Crystal record: Na2SrSnO4 (P-6m2)

Na2SrSnO4 was derived from Na2PbSnO4 (P-6m2; itself a randomly generated crystal) by replacing Pb by Sr.

The geometry is from PBE (GPAW, 800 eV cutoff) under symmetry constraints. Single-point runs followed with r2SCAN (VASP). Values from the machine-learned potential MACE-MPA-0 follow a separate relaxation.

Computing times, on virtual CPUs of a shared server
Method | k-points | One run
PBE (GPAW) | 11×11×4 | 4.2 min on 2 CPUs
r2SCAN (VASP) | 11×11×4 | not given
MACE-MPA-0 | n/a | under 1 s on 1 CPU
One run is the wall time to compute the 8-atom cell from scratch, at fixed geometry with those k-points, plus any analysis of its bands, orbitals and charges, which differs between methods.

A machine-learned potential finds that this structure, once disturbed, distorts and gains at least 9 meV per atom.

The crystal is hexagonal (P-6m2). Its primitive cell in POSCAR format:
Na2SrSnO4
1.0
4.0334 0 0
-2.0167 3.493 0
0 0 9.3661
O Na Sn Sr
4 2 1 1
Direct
0.3333 0.6667 0
0 0 0.2079
0.3333 0.6667 0.5
0 0 0.7921
0.3333 0.6667 0.2484
0.3333 0.6667 0.7516
0 0 0
0 0 0.5

Na has 5 O at 2.33 to 2.36 Å; Sr has 5 O at 2.33 to 2.74 Å; Sn has 5 O at 1.95 to 2.33 Å.

Property | PBE | MACE-MPA-0 | r2SCAN
Band gap (eV) | 0.42 | n/a | 0.62
Formation energy (eV/atom) | −1.742 | −1.875 | n/a
Volume per atom (Å³) | 16.49 | 16.61 | n/a
Bulk modulus (GPa) | n/a | 62 | n/a

In PBE the gap is indirect; the valence edge is mainly O p; the conduction edge is mainly O p and Sn s.

At 0 K, MACE-MPA-0 finds it unstable, with imaginary vibration in a supercell of 32 atoms (down to 41i cm⁻¹).